Relaxed structures from a DFT study of one Mo atom on free-standing monolayer 1H-MoS2 with three empty S columns about one ring

They can include metastable forms and reference structures, such as a clean host or a free molecule. Learned potentials proposed many of the starting structures, and made any amorphous part.

A slab (Mo28S48), relaxed in r2SCAN+rVV10:
76
Lattice="14.2758 8.2421 0 -14.2758 8.2421 0 0 0 17" pbc="T T F"
S -3.073 14.686 6.842
S 0.024 3.439 6.932
S -3.134 3.617 6.96
S 3.167 3.587 7.017
S 6.367 3.686 7.016
S -1.57 6.33 7.021
S 1.598 6.338 7.029
S -4.784 6.41 6.996
S 4.775 6.414 7.023
S -8.034 6.459 7.02
S 7.989 6.45 7.016
S -11.409 6.617 7.022
S -3.161 9.132 6.999
S 0.009 9.117 7.013
S -9.607 9.181 7.001
S -6.36 9.171 7.003
S 3.155 9.159 7.018
S 6.332 9.188 7.011
S 9.587 9.172 6.974
S -4.725 11.907 6.984
S -1.533 11.918 6.955
S 7.886 11.929 6.994
S 1.515 11.987 7
S 4.656 11.976 7.025
Mo -1.217 15.271 8.16
Mo 0.366 1.614 8.434
Mo -1.568 4.451 8.545
Mo -4.773 4.567 8.531
Mo 9.635 7.38 8.525
Mo -1.571 10.058 8.547
Mo 7.942 10.097 8.542
Mo -3.101 12.857 8.483
Mo -0.064 12.943 8.509
Mo -3.107 1.815 8.551
Mo 1.577 4.459 8.557
Mo -7.996 4.618 8.554
Mo 4.775 4.575 8.573
Mo -6.384 7.339 8.554
Mo -3.171 7.289 8.555
Mo 0.009 7.267 8.568
Mo 3.175 7.309 8.578
Mo 6.377 7.35 8.568
Mo -9.656 7.39 8.574
Mo -12.792 7.664 8.618
Mo -11.177 10.026 8.562
Mo -7.941 10.092 8.561
Mo -4.742 10.077 8.551
Mo 1.563 10.086 8.562
Mo 4.724 10.111 8.565
Mo -6.289 12.848 8.554
Mo 3.042 12.933 8.57
Mo 12.863 8.779 9.851
S -2.77 14.828 9.981
S 0.007 3.283 10.094
S -3.16 3.605 10.098
S 3.154 3.586 10.118
S -6.376 3.688 10.087
S -1.578 6.314 10.099
S 1.584 6.322 10.114
S -4.782 6.393 10.097
S 4.785 6.414 10.126
S -8.017 6.453 10.101
S 8.037 6.454 10.094
S -3.157 9.14 10.103
S 0 9.13 10.108
S -9.599 9.193 10.123
S -6.348 9.171 10.109
S 3.151 9.171 10.12
S 6.351 9.197 10.108
S 9.596 9.173 10.105
S -7.889 11.926 10.111
S -4.675 11.949 10.082
S -1.543 11.967 10.073
S 1.485 12 10.091
S 4.669 11.976 10.103
S -11.361 6.595 10.158

A slab (Mo28S48), relaxed in r2SCAN+rVV10:
76
Lattice="14.2758 8.2421 0 -14.2758 8.2421 0 0 0 17" pbc="T T F"
S -11.181 6.476 6.841
S 11.283 6.54 6.932
S -0.027 3.289 7.023
S -3.148 3.569 7.002
S 3.136 3.556 7.001
S 6.374 3.688 7.013
S -1.577 6.292 7.021
S 1.574 6.282 7.026
S -7.949 6.435 6.984
S -4.762 6.387 7.003
S 4.765 6.391 7.018
S 7.986 6.453 7.029
S -3.16 9.133 6.997
S 0.001 9.103 6.995
S 3.151 9.128 7.012
S -9.554 9.194 6.955
S -6.328 9.177 6.999
S 6.332 9.167 7.024
S 9.584 9.187 7.017
S 4.695 11.932 7.016
S 7.9 11.909 7.016
S -4.698 11.956 7.021
S -1.566 11.959 6.96
S 1.537 11.956 6.975
Mo -12.615 7.792 8.159
Mo 12.69 7.748 8.436
Mo -9.583 7.367 8.482
Mo -11.176 9.954 8.509
Mo -7.925 10.091 8.547
Mo -1.569 10.064 8.531
Mo 1.559 10.069 8.542
Mo -3.072 12.897 8.545
Mo 3.067 12.893 8.525
Mo -0.243 1.568 8.62
Mo -3.095 1.787 8.563
Mo -1.573 4.422 8.575
Mo 1.553 4.406 8.571
Mo 4.758 4.55 8.563
Mo -7.983 4.611 8.554
Mo -4.77 4.557 8.562
Mo 7.977 4.612 8.568
Mo -0.002 7.247 8.555
Mo -6.356 7.335 8.552
Mo -3.164 7.282 8.555
Mo 3.156 7.274 8.566
Mo 6.357 7.334 8.578
Mo 9.622 7.374 8.557
Mo -4.727 10.09 8.555
Mo 4.721 10.087 8.569
Mo 7.925 10.086 8.573
Mo -0.019 12.884 8.552
Mo 0.244 14.993 9.849
S -11.456 6.668 9.979
S 3.14 3.525 10.091
S -3.163 3.57 10.125
S -6.384 3.685 10.111
S -1.581 6.311 10.102
S 1.569 6.293 10.104
S -4.768 6.397 10.11
S 4.757 6.382 10.121
S 8.006 6.449 10.114
S -8.011 6.458 10.082
S 11.423 6.603 10.095
S -3.146 9.143 10.098
S -0.008 9.115 10.088
S 3.134 9.14 10.109
S -9.591 9.161 10.073
S -6.337 9.177 10.103
S 6.327 9.175 10.126
S 9.591 9.176 10.118
S -7.908 11.915 10.108
S -1.543 11.943 10.098
S -4.68 11.957 10.099
S 1.533 11.964 10.105
S 4.667 11.973 10.094
S -0.031 3.342 10.159

A slab (Mo28S48), relaxed in r2SCAN+rVV10:
76
Lattice="14.2758 8.2421 0 -14.2758 8.2421 0 0 0 17" pbc="T T F"
S 0.056 3.552 6.843
S -3.047 14.66 6.845
S -3.125 3.586 6.971
S 3.192 3.628 6.977
S -6.39 3.689 6.993
S 6.371 3.678 7.005
S -1.578 6.337 7.007
S -4.796 6.396 6.999
S 1.611 6.393 6.994
S 4.79 6.431 7.002
S 7.999 6.44 7.007
S -8.066 6.467 7.023
S -11.477 6.626 7.027
S -3.175 9.12 7.002
S 0 9.127 7.005
S -9.63 9.19 6.996
S -6.371 9.158 7.003
S 3.159 9.18 7.002
S 6.338 9.197 6.999
S 9.607 9.154 6.971
S -4.731 11.892 6.994
S -1.546 11.906 6.978
S 1.502 11.986 6.996
S 4.642 11.994 7.023
Mo 0.454 1.733 8.308
Mo -1.275 15.226 8.312
Mo -3.072 1.773 8.546
Mo 3.074 1.853 8.538
Mo -1.544 4.452 8.521
Mo 1.603 4.525 8.511
Mo -4.765 4.551 8.53
Mo 9.647 7.353 8.521
Mo 7.951 10.092 8.53
Mo -3.118 12.833 8.512
Mo -0.068 12.895 8.539
Mo -8.007 4.623 8.552
Mo 4.786 4.593 8.552
Mo -6.404 7.331 8.555
Mo -3.178 7.276 8.553
Mo 0.01 7.276 8.551
Mo 3.185 7.331 8.557
Mo -9.705 7.404 8.568
Mo 6.385 7.356 8.553
Mo -1.585 10.043 8.552
Mo -7.954 10.087 8.556
Mo -4.757 10.06 8.557
Mo 1.563 10.086 8.556
Mo 4.724 10.122 8.555
Mo -6.296 12.837 8.551
Mo 3.011 12.944 8.568
Mo 1.288 15.738 8.634
Mo -1.177 0.683 9.805
S 0.069 3.31 10.033
S -2.835 14.768 10.035
S -3.126 3.577 10.084
S 3.161 3.631 10.095
S -6.375 3.68 10.079
S 6.375 3.68 10.102
S -1.569 6.302 10.085
S -4.79 6.377 10.094
S 1.597 6.352 10.095
S 4.793 6.427 10.107
S 8.033 6.449 10.085
S -8.053 6.459 10.096
S -3.17 9.119 10.108
S 0 9.122 10.103
S -9.633 9.208 10.107
S -6.37 9.159 10.111
S 3.159 9.179 10.111
S 6.358 9.202 10.094
S 9.614 9.16 10.084
S -4.703 11.925 10.095
S -1.565 11.93 10.096
S 1.485 11.98 10.107
S 4.655 11.986 10.096
S -11.433 6.6 10.157

A slab (Mo28S48), relaxed in r2SCAN+rVV10:
76
Lattice="14.2758 8.2421 0 -14.2758 8.2421 0 0 0 17" pbc="T T F"
S -11.173 6.515 6.843
S 11.172 6.516 6.845
S -0.001 3.234 7.027
S -3.145 3.55 6.996
S 3.143 3.551 6.996
S -6.372 3.679 7.005
S 6.37 3.68 7.005
S -1.569 6.266 7.024
S 1.567 6.266 7.024
S -7.934 6.442 6.993
S -4.746 6.388 7.003
S 4.745 6.389 7.003
S 7.932 6.442 6.994
S -3.143 9.134 6.999
S -0.001 9.107 6.993
S 3.14 9.134 6.999
S -9.538 9.193 6.977
S -6.312 9.176 7.002
S 6.31 9.176 7.002
S 9.537 9.193 6.978
S 4.698 11.95 7.007
S -4.7 11.95 7.007
S -1.545 11.986 6.97
S 1.543 11.986 6.971
Mo -12.549 7.769 8.308
Mo 12.548 7.768 8.312
Mo -9.556 7.369 8.511
Mo 9.554 7.369 8.511
Mo -11.135 9.979 8.538
Mo 11.133 9.979 8.539
Mo -1.561 10.083 8.53
Mo 1.558 10.083 8.53
Mo -3.086 12.921 8.521
Mo -0.001 12.939 8.545
Mo 3.083 12.922 8.52
Mo -0.003 1.49 8.634
Mo -1.561 4.378 8.569
Mo 1.559 4.378 8.569
Mo -7.97 4.614 8.551
Mo -4.76 4.553 8.556
Mo 4.758 4.553 8.556
Mo 7.968 4.614 8.551
Mo -0.001 7.239 8.553
Mo -6.335 7.336 8.557
Mo -3.148 7.274 8.556
Mo 3.146 7.274 8.556
Mo 6.333 7.336 8.557
Mo -7.906 10.092 8.552
Mo -4.714 10.094 8.553
Mo 4.712 10.094 8.553
Mo 7.905 10.091 8.552
Mo 0.003 15.125 9.805
S -11.375 6.647 10.033
S 11.372 6.646 10.035
S -3.159 3.539 10.107
S 3.157 3.539 10.107
S -6.377 3.682 10.103
S 6.375 3.682 10.103
S -1.569 6.282 10.096
S 1.567 6.282 10.096
S -4.748 6.389 10.111
S 4.746 6.389 10.111
S 7.975 6.45 10.095
S -7.977 6.45 10.094
S -3.129 9.148 10.094
S -0.001 9.125 10.079
S 3.127 9.149 10.094
S -9.551 9.165 10.095
S -6.314 9.181 10.107
S 6.312 9.181 10.108
S 9.549 9.165 10.096
S -4.675 11.975 10.085
S -1.536 11.989 10.084
S 1.534 11.989 10.084
S 4.672 11.975 10.085
S -0.001 3.284 10.157

A slab (Mo28S48), relaxed in r2SCAN+rVV10:
76
Lattice="14.2758 8.2421 0 -14.2758 8.2421 0 0 0 17" pbc="T T F"
S 3.144 14.659 6.84
S -0.051 3.363 6.91
S -3.182 3.58 6.937
S 3.142 3.565 6.944
S -4.774 6.398 6.945
S 4.762 6.381 6.945
S 11.332 6.606 6.937
S 3.142 9.108 6.947
S 6.335 9.149 6.945
S -6.331 9.181 6.949
S 9.564 9.176 6.937
S 1.523 11.907 6.928
S 4.715 11.891 6.943
S 7.891 11.911 6.95
S -1.596 6.32 6.954
S 1.561 6.282 6.961
S -7.982 6.44 6.965
S 7.994 6.442 6.956
S -3.157 9.149 6.95
S -0.016 9.097 6.959
S -9.578 9.162 6.974
S -7.9 11.916 6.951
S -4.669 11.966 6.962
S -1.518 11.962 6.954
Mo 0.971 15.209 7.602
Mo -0.409 1.631 8.482
Mo 1.549 4.404 8.495
Mo -1.604 4.45 8.494
Mo 4.758 4.548 8.489
Mo -4.786 4.562 8.499
Mo 7.982 4.608 8.497
Mo -0.016 7.24 8.503
Mo -6.355 7.337 8.502
Mo -3.175 7.292 8.5
Mo 3.152 7.259 8.499
Mo 6.357 7.318 8.5
Mo -9.574 7.353 8.538
Mo 9.604 7.379 8.507
Mo 12.644 7.753 8.518
Mo -11.166 10.003 8.509
Mo 1.561 10.034 8.5
Mo 4.728 10.05 8.499
Mo 11.138 10.036 8.5
Mo -7.925 10.088 8.5
Mo -4.726 10.097 8.501
Mo -1.575 10.062 8.511
Mo 7.916 10.078 8.501
Mo 3.105 12.83 8.463
Mo 6.296 12.831 8.5
Mo -3.055 12.914 8.505
Mo 0.014 12.883 8.491
Mo -12.702 8.012 9.397
S 3.142 3.549 10.046
S 6.374 3.68 10.041
S -1.597 6.313 10.044
S 1.563 6.276 10.038
S 4.759 6.375 10.05
S 7.989 6.437 10.046
S -0.009 9.098 10.049
S 1.536 11.928 10.026
S 4.692 11.908 10.035
S -4.676 11.964 10.039
S -0.07 3.34 10.063
S -3.18 3.586 10.064
S -7.956 6.429 10.057
S -4.771 6.396 10.056
S 11.322 6.577 10.09
S -3.161 9.142 10.055
S 3.144 9.108 10.051
S 6.332 9.15 10.055
S -9.566 9.185 10.072
S -6.332 9.182 10.054
S 9.569 9.181 10.063
S 7.891 11.91 10.05
S -1.532 11.954 10.056
S 3.137 14.647 10.16

A slab (Mo28S48, net moment 2 μB), relaxed in r2SCAN+rVV10:
76
Lattice="14.2758 8.2421 0 -14.2758 8.2421 0 0 0 17" pbc="T T F"
S 11.175 6.485 6.838
S -11.281 6.55 6.932
S 0.025 3.295 7.027
S -3.137 3.567 7.002
S 3.145 3.578 7.003
S -6.375 3.699 7.012
S -1.575 6.291 7.028
S 1.575 6.3 7.022
S -4.765 6.402 7.018
S 4.759 6.397 7.003
S 7.945 6.445 6.982
S -7.985 6.463 7.028
S -3.152 9.139 7.013
S -0.003 9.114 6.997
S 3.157 9.143 6.998
S -9.585 9.198 7.018
S -6.333 9.178 7.024
S 6.325 9.187 6.998
S 9.551 9.205 6.954
S -7.902 11.92 7.016
S -4.697 11.942 7.016
S -1.538 11.968 6.976
S 1.564 11.971 6.962
S 4.697 11.966 7.02
Mo 12.608 7.804 8.156
Mo -12.686 7.756 8.44
Mo 9.579 7.378 8.481
Mo 11.172 9.965 8.511
Mo -1.56 10.08 8.543
Mo 1.567 10.076 8.532
Mo 7.923 10.101 8.547
Mo -3.069 12.905 8.524
Mo 3.072 12.909 8.546
Mo 0.238 1.573 8.626
Mo 3.096 1.795 8.565
Mo -1.555 4.415 8.573
Mo 1.57 4.43 8.577
Mo -7.977 4.623 8.567
Mo -4.76 4.56 8.563
Mo 4.768 4.567 8.563
Mo 7.98 4.621 8.554
Mo -6.357 7.344 8.578
Mo -3.157 7.285 8.567
Mo 0 7.257 8.557
Mo 3.162 7.291 8.555
Mo 6.353 7.346 8.551
Mo -9.62 7.384 8.557
Mo -7.925 10.097 8.573
Mo -4.722 10.098 8.569
Mo 4.725 10.1 8.555
Mo 0.018 12.899 8.552
Mo -0.251 15.012 9.846
S 11.45 6.682 9.977
S -3.143 3.535 10.093
S 3.162 3.579 10.126
S -6.37 3.683 10.107
S 6.383 3.696 10.111
S -1.57 6.303 10.106
S 1.579 6.32 10.103
S -4.758 6.393 10.122
S 4.766 6.407 10.11
S -8.005 6.459 10.114
S 8.007 6.468 10.081
S -11.416 6.613 10.096
S 0.006 9.127 10.089
S -9.589 9.186 10.119
S -6.328 9.186 10.127
S -3.135 9.152 10.109
S 3.144 9.154 10.098
S 6.335 9.187 10.103
S 9.586 9.171 10.072
S -4.669 11.984 10.094
S -1.534 11.977 10.105
S 1.541 11.956 10.098
S 4.68 11.968 10.099
S 0.029 3.35 10.162

A slab (Mo28S48), relaxed in r2SCAN+rVV10:
76
Lattice="14.2758 8.2421 0 -14.2758 8.2421 0 0 0 17" pbc="T T F"
S 3.061 14.674 6.84
S -0.039 3.43 6.932
S -3.181 3.578 7.016
S 3.12 3.606 6.96
S -1.612 6.33 7.028
S 1.556 6.32 7.019
S -8.002 6.44 7.015
S -4.79 6.404 7.023
S 4.771 6.399 6.996
S 8.023 6.449 7.021
S 11.4 6.609 7.025
S -3.169 9.149 7.017
S -0.023 9.107 7.012
S 3.148 9.121 6.998
S -9.602 9.162 6.975
S -6.346 9.178 7.011
S 6.348 9.159 7.002
S 9.596 9.171 7.002
S -7.899 11.919 6.995
S 1.52 11.906 6.954
S 4.713 11.895 6.982
S 7.896 11.918 7.015
S -4.669 11.968 7.026
S -1.528 11.977 7.001
Mo 1.205 15.256 8.161
Mo -0.38 1.609 8.439
Mo 1.553 4.442 8.545
Mo 4.759 4.556 8.531
Mo -9.649 7.368 8.524
Mo 1.558 10.046 8.546
Mo -7.957 10.087 8.542
Mo 3.088 12.843 8.482
Mo 0.051 12.929 8.51
Mo 3.09 1.803 8.551
Mo -1.592 4.452 8.556
Mo -4.79 4.566 8.573
Mo 7.983 4.608 8.555
Mo -6.391 7.34 8.568
Mo -3.189 7.3 8.577
Mo -0.022 7.257 8.567
Mo 3.158 7.278 8.554
Mo 6.372 7.329 8.554
Mo 9.645 7.381 8.576
Mo 12.784 7.655 8.622
Mo 11.165 10.019 8.564
Mo -4.738 10.101 8.566
Mo -1.577 10.075 8.562
Mo 4.729 10.065 8.55
Mo 7.928 10.082 8.561
Mo 6.275 12.837 8.553
Mo -3.054 12.924 8.572
Mo -12.877 8.759 9.85
S 2.759 14.812 9.979
S -0.025 3.282 10.095
S -3.168 3.579 10.118
S 3.144 3.593 10.097
S 6.362 3.678 10.087
S -1.599 6.315 10.114
S 1.564 6.304 10.098
S -8.051 6.443 10.093
S -4.799 6.404 10.126
S 4.769 6.382 10.097
S 8.005 6.443 10.102
S -0.013 9.12 10.107
S 3.144 9.128 10.102
S -9.611 9.162 10.105
S -6.365 9.187 10.108
S -3.165 9.161 10.12
S 6.336 9.16 10.109
S 9.587 9.184 10.124
S 4.662 11.937 10.081
S 7.875 11.916 10.111
S -4.681 11.966 10.104
S -1.498 11.988 10.092
S 1.532 11.953 10.072
S 11.351 6.586 10.16

A slab (Mo28S48, net moment 2 μB), relaxed in r2SCAN+rVV10:
76
Lattice="14.2758 8.2421 0 -14.2758 8.2421 0 0 0 17" pbc="T T F"
S -0.022 3.35 6.842
S 3.151 3.529 6.91
S -3.152 3.576 6.877
S -6.374 3.69 6.89
S -1.571 6.317 6.899
S 1.58 6.298 6.897
S -4.759 6.402 6.891
S 4.769 6.386 6.88
S -8.002 6.463 6.919
S 8.019 6.454 6.887
S 11.442 6.607 6.906
S -3.136 9.147 6.903
S 0.003 9.12 6.913
S 3.145 9.144 6.892
S -9.583 9.165 6.928
S -6.328 9.182 6.898
S 6.339 9.18 6.874
S 9.604 9.181 6.883
S -7.897 11.92 6.893
S -1.532 11.945 6.902
S -4.669 11.962 6.902
S 1.544 11.966 6.895
S 4.678 11.976 6.906
S -11.448 6.671 7.019
Mo 0.252 14.992 7.149
Mo -0.235 1.579 8.383
Mo -3.083 1.794 8.439
Mo -1.562 4.429 8.426
Mo 1.564 4.412 8.43
Mo -7.972 4.615 8.447
Mo -4.76 4.562 8.439
Mo 4.769 4.554 8.438
Mo 7.988 4.617 8.433
Mo -6.347 7.34 8.449
Mo -3.155 7.287 8.447
Mo 0.009 7.252 8.446
Mo 3.168 7.279 8.435
Mo 6.369 7.338 8.423
Mo 9.637 7.379 8.444
Mo -4.717 10.094 8.446
Mo 4.732 10.091 8.432
Mo 7.936 10.091 8.427
Mo -0.009 12.886 8.448
Mo -9.575 7.371 8.518
Mo -11.169 9.958 8.492
Mo -7.916 10.095 8.454
Mo -1.559 10.068 8.469
Mo 1.57 10.073 8.458
Mo -3.06 12.901 8.455
Mo 3.077 12.897 8.475
Mo 12.707 7.754 8.567
Mo -12.609 7.795 8.842
S -0.017 3.298 9.979
S -3.137 3.575 10
S 3.146 3.561 10
S 6.385 3.693 9.988
S -1.567 6.299 9.981
S 1.586 6.288 9.975
S -7.94 6.439 10.017
S -4.753 6.392 9.998
S 4.777 6.396 9.982
S 7.999 6.458 9.971
S -3.15 9.137 10.004
S 0.012 9.108 10.006
S 3.163 9.133 9.989
S -9.546 9.198 10.046
S -6.319 9.182 10.002
S 6.344 9.171 9.977
S 9.596 9.192 9.984
S 4.705 11.936 9.985
S 7.91 11.913 9.985
S -4.687 11.961 9.98
S -1.555 11.962 10.041
S 1.548 11.959 10.026
S 11.297 6.544 10.068
S -11.173 6.48 10.158
